Relaxed surfaces of K2FeAlO4 (C2221)

Miller indices refer to the conventional cell with roughly a = 8.0 Å, b = 8.0 Å, c = 7.7 Å. A slab's termination, or an adsorbate's site, needn't be the most stable one. Unless it was free, the lattice is the bulk crystal's, which may come from another functional.

A (110) slab (4 Al, 4 Fe, 8 K and 16 O atoms), relaxed in r2SCAN+U with the first 16 atoms held:
32
Lattice="5.595 0 0 0 7.9021 0 0 0 25.4954" pbc="T T F"
O 4.157 6.417 10.481
Al 1.642 1.976 11.105
K 1.532 5.927 11.215
O 3.327 1.485 11.311
O 0.626 0.571 11.406
K 4.33 3.951 11.484
Fe 4.434 0 11.587
O 1.341 3.38 12.12
O 4.254 7.331 13.375
Fe 1.161 3.951 13.908
K 1.265 0 14.012
O 4.969 4.522 14.089
O 2.268 5.436 14.184
K 4.063 1.976 14.281
Al 3.953 5.927 14.39
O 1.438 2.466 15.015
K 1.332 7.617 7.563
O 4.295 7.344 7.731
Fe 1.125 4.058 8.63
O 4.975 4.498 8.62
O 2.304 5.407 8.634
K 4.186 1.773 8.749
Al 4.003 6.016 8.758
O 1.458 2.421 9.364
O 4.136 6.372 16.131
Al 1.592 2.065 16.737
K 1.41 5.725 16.746
Fe 4.47 0.107 16.866
O 0.62 0.547 16.876
O 3.291 1.456 16.862
O 1.3 3.393 17.764
K 4.263 3.665 17.934

A (110) slab (4 Al, 4 Fe, 8 K and 16 O atoms), relaxed in r2SCAN+U with the first 16 atoms held:
32
Lattice="5.595 0 0 0 7.9021 0 0 0 25.6893" pbc="T T F"
O 4.254 7.331 10.674
Fe 1.161 3.951 11.208
K 1.265 0 11.311
O 4.969 4.522 11.389
O 2.268 5.436 11.483
K 4.063 1.976 11.58
Al 3.953 5.927 11.69
O 1.438 2.466 12.314
O 4.161 6.417 13.375
Al 1.646 1.976 13.999
K 1.536 5.927 14.109
O 3.331 1.485 14.206
O 0.63 0.571 14.301
K 4.334 3.951 14.378
Fe 4.438 0 14.482
O 1.345 3.38 15.015
K 1.457 6.248 7.672
O 4.117 6.493 7.747
O 0.629 0.619 8.737
O 3.359 1.6 8.801
Al 1.701 1.911 8.836
K 4.229 4.16 8.806
Fe 4.396 7.867 8.853
O 1.276 3.492 9.321
O 4.323 7.443 16.369
Fe 1.203 3.918 16.836
K 1.371 0.212 16.882
O 2.239 5.554 16.889
Al 3.897 5.863 16.854
O 4.969 4.571 16.952
O 1.482 2.545 17.942
K 4.143 2.3 18.019

A (111) slab (12 Al, 12 Fe, 24 K and 48 O atoms, net moment 0.1 μB), relaxed in r2SCAN+U with the first 36 atoms held:
96
Lattice="9.6823 0 0 0.0046 11.19 0 0 0 29.2588" pbc="T T F"
K 8.958 4.063 12.127
K 8.96 9.658 12.127
K 3.96 1.534 12.346
K 3.962 7.129 12.346
O 3.938 4.159 13.229
Fe 5.789 4.435 13.184
O 3.94 9.754 13.229
Fe 5.791 10.03 13.184
Fe 0.671 1.161 13.573
Fe 0.673 6.756 13.573
O 6.148 0.628 13.661
O 6.151 6.223 13.661
O 1.243 4.968 13.755
O 1.245 10.563 13.755
O 2.043 2.267 14.205
O 2.045 7.862 14.205
O 6.841 3.328 14.267
Al 2.563 3.952 14.321
O 6.843 8.923 14.267
Al 2.566 9.547 14.321
O 8.855 1.341 14.702
Al 7.121 1.643 14.719
O 8.857 6.936 14.702
Al 7.124 7.238 14.719
K 8.954 4.33 15.551
K 8.956 9.925 15.551
K 3.956 1.263 15.771
K 3.958 6.858 15.771
O 3.123 4.253 15.961
O 3.125 9.848 15.961
O 6.548 1.435 16.378
O 6.55 7.03 16.378
K 5.725 4.061 16.693
K 5.727 9.656 16.693
K 0.727 1.532 16.913
K 0.729 7.127 16.913
K 6.907 7.03 7.768
O 7.104 4.116 8.592
O 7.119 9.509 8.658
Fe 8.841 4.439 8.874
Fe 8.825 10.054 8.888
O 9.106 6.22 9.139
O 9.21 0.581 9.214
Fe 3.962 1.605 9.174
Fe 3.857 7.196 9.274
O 4.4 8.946 9.328
O 4.435 3.308 9.442
O 5.237 0.427 9.604
O 5.282 6.043 9.567
O 0.304 3.314 9.699
Al 5.789 4.385 9.748
O 0.265 8.888 9.703
Al 5.761 9.929 9.731
O 2.318 1.26 9.874
O 2.208 6.776 9.993
Al 0.612 1.624 10.105
Al 0.535 7.189 10.126
K 2.484 9.937 10.816
K 2.48 4.356 10.888
K 7.173 1.454 11.093
K 7.109 7.062 11.276
O 6.404 4.152 11.385
O 6.381 9.756 11.379
O 0.17 1.457 11.787
O 0.045 7.008 11.806
Fe 2.634 4.418 17.763
Fe 2.658 10.05 17.787
O 0.808 4.075 17.935
O 0.814 9.785 17.943
Fe 7.131 1.099 18.103
O 2.954 6.23 18.08
O 7.742 10.524 18.066
Fe 7.104 6.76 18.178
O 3.058 0.651 18.26
O 7.794 4.998 18.308
O 8.527 2.21 18.626
O 3.849 3.364 18.753
O 8.444 7.942 18.772
O 3.712 8.931 18.856
Al 9.014 9.637 18.926
Al 9.032 3.882 18.951
Al 4.043 1.68 19.339
O 5.557 6.858 19.279
Al 3.795 7.194 19.299
O 5.758 1.246 19.402
K 0.983 1.234 20.029
K 6.104 9.498 20.052
K 5.93 4.387 20.176
O 9.24 10.215 20.547
K 0.132 6.615 20.571
O 9.342 3.982 20.652
O 2.909 6.921 20.789
O 3.341 1.755 20.947
K 2.12 9.463 21.025
K 7.851 1.413 21.14
K 2.332 4.228 21.077

A (221) slab (8 Al, 8 Fe, 16 K and 32 O atoms, net moment 0.5 μB), relaxed in r2SCAN+U with the first 26 atoms held:
64
Lattice="5.595 0 0 -0.004 16.7653 0 0 0 25.757" pbc="T T F"
K 4.063 1.351 10.979
Fe 1.161 3.337 11.287
O 4.157 14.255 11.516
O 4.969 3.815 11.648
K 4.33 11.595 11.638
O 1.438 1.568 11.834
O 4.254 6.702 11.912
O 2.268 4.645 12.042
O 1.341 10.845 12.048
K 1.532 13.547 12.044
Al 3.953 5.039 12.4
K 1.265 7.027 12.703
Fe 4.434 15.285 13.054
O 0.626 15.884 13.074
O 3.331 0.012 13.29
Al 1.646 0.543 13.259
K 4.063 8.8 13.616
Fe 1.161 10.786 13.924
O 4.161 4.939 14.153
K 4.334 2.279 14.275
O 4.969 11.264 14.285
O 1.438 9.017 14.471
O 4.254 14.151 14.549
O 1.345 1.529 14.685
K 1.536 4.231 14.681
O 2.268 12.094 14.679
O 0.764 0.99 7.889
Fe 4.541 0.571 8.052
O 3.437 2.099 8.175
Al 1.766 2.245 8.372
K 4.269 10.088 8.365
O 4.167 7.065 8.804
K 1.523 6.59 8.938
Fe 1.101 12.524 8.971
K 4.277 4.449 9.1
O 1.474 10.767 9.117
O 4.939 12.938 9.12
O 4.201 15.878 9.173
O 1.29 3.564 9.35
O 2.261 13.796 9.486
Al 3.948 14.268 9.765
K 1.235 16.146 10.036
Fe 4.437 7.819 10.426
O 0.631 8.436 10.521
O 3.36 9.354 10.709
Al 1.675 9.813 10.652
Al 3.962 12.464 15.091
K 1.362 14.586 15.295
O 0.642 6.569 15.631
Fe 4.467 6.004 15.697
O 3.303 7.42 15.872
Al 1.626 8.027 15.913
Fe 1.203 1.434 16.565
O 4.242 12.226 16.81
O 4.955 1.925 16.9
K 4.172 16.057 16.895
O 1.505 16.521 17.042
O 2.238 2.957 17.169
Al 3.916 3.217 17.231
K 1.364 11.512 17.185
O 4.401 4.848 17.26
K 4.27 9.429 17.332
O 1.33 8.894 17.379
K 1.455 5.551 17.944

A (001) slab (4 Al, 4 Fe, 8 K and 16 O atoms), relaxed in r2SCAN+U with the first 14 atoms held:
32
Lattice="5.595 0 0 0.004 5.595 0 0 0 30.4501" pbc="T T F"
Fe 1.161 1.161 12.302
K 4.334 4.331 12.302
O 1.345 4.968 12.872
O 1.438 2.267 13.786
K 4.063 1.533 14.277
Al 1.646 3.952 14.277
O 3.331 4.159 14.768
O 0.63 4.253 15.682
K 1.265 1.264 16.253
Fe 4.438 4.434 16.253
O 4.254 0.627 16.823
O 4.161 3.328 17.737
Al 3.953 1.643 18.228
K 1.536 4.062 18.228
O 0.732 4.177 7.917
K 1.27 1.408 8.093
Fe 4.711 4.458 8.539
O 4.274 0.608 8.93
O 4.12 3.308 9.854
Al 3.942 1.616 10.332
K 1.675 4.115 10.365
O 2.25 1.407 10.793
O 4.955 1.327 11.743
O 2.258 1.484 18.732
O 4.97 1.317 19.629
Fe 1.149 1.18 20.208
K 4.554 4.226 20.223
O 1.375 4.977 20.747
O 1.334 2.288 21.714
Al 2.004 3.857 21.885
K 4.096 1.337 22.59
O 3.486 4.132 22.593
